Relaxed surfaces of AlW2 (P4/nmm)

Miller indices refer to the conventional cell with roughly a = 3.2 Å, c = 9.5 Å. A slab's termination, or an adsorbate's site, needn't be the most stable one. Unless it was free, the lattice is the bulk crystal's, which may come from another functional.

A (001) slab (2 Al and 4 W atoms), relaxed in r2SCAN:
6
Lattice="3.2091 0 0 0 3.2091 0 0 0 22.2807" pbc="T T F"
Al 2.407 2.407 7.466
W 0.802 0.802 8.847
W 2.407 2.407 10.329
W 0.802 0.802 11.952
W 2.407 2.407 13.434
Al 0.802 0.802 14.815

A (001) slab with H2O added as an adsorbate (8 Al, 2 H, 1 O and 16 W atoms), relaxed in r2SCAN with the first 12 atoms held:
27
Lattice="6.4182 0 0 0 6.4182 0 0 0 22.2807" pbc="T T F"
Al 2.407 2.407 6.216
Al 5.616 2.407 6.216
Al 2.407 5.616 6.216
Al 5.616 5.616 6.216
W 0.802 0.802 7.597
W 4.011 0.802 7.597
W 0.802 4.011 7.597
W 4.011 4.011 7.597
W 2.407 2.407 9.079
W 5.616 2.407 9.079
W 2.407 5.616 9.079
W 5.616 5.616 9.079
W 0.806 0.803 10.708
W 4.008 0.802 10.703
W 0.805 4.011 10.704
W 4.007 4.011 10.703
W 2.403 2.4 12.191
W 5.619 2.408 12.171
W 2.403 5.624 12.192
W 5.619 5.615 12.17
Al 4.038 0.802 13.55
Al 0.756 0.802 13.629
Al 0.794 4.012 13.56
Al 4.016 4.011 13.563
O 1.064 0.799 15.634
H 1.642 0.024 15.737
H 1.645 1.57 15.744

A (001) slab with NH3 added as an adsorbate (8 Al, 3 H, 1 N and 16 W atoms), relaxed in r2SCAN with the first 12 atoms held:
28
Lattice="6.4182 0 0 0 6.4182 0 0 0 22.2807" pbc="T T F"
Al 2.407 2.407 6.216
Al 5.616 2.407 6.216
Al 2.407 5.616 6.216
Al 5.616 5.616 6.216
W 0.802 0.802 7.597
W 4.011 0.802 7.597
W 0.802 4.011 7.597
W 4.011 4.011 7.597
W 2.407 2.407 9.079
W 5.616 2.407 9.079
W 2.407 5.616 9.079
W 5.616 5.616 9.079
W 0.802 0.802 10.709
W 4.011 0.802 10.704
W 0.803 4.011 10.704
W 4.011 4.011 10.703
W 2.402 2.403 12.179
W 5.621 2.402 12.179
W 2.402 5.62 12.179
W 5.621 5.621 12.179
Al 0.798 0.802 13.649
Al 4.012 0.802 13.556
Al 0.799 4.011 13.556
Al 4.013 4.011 13.563
N 0.87 0.802 15.702
H 1.37 1.628 16.017
H 1.37 6.395 16.017
H 6.357 0.802 16.106
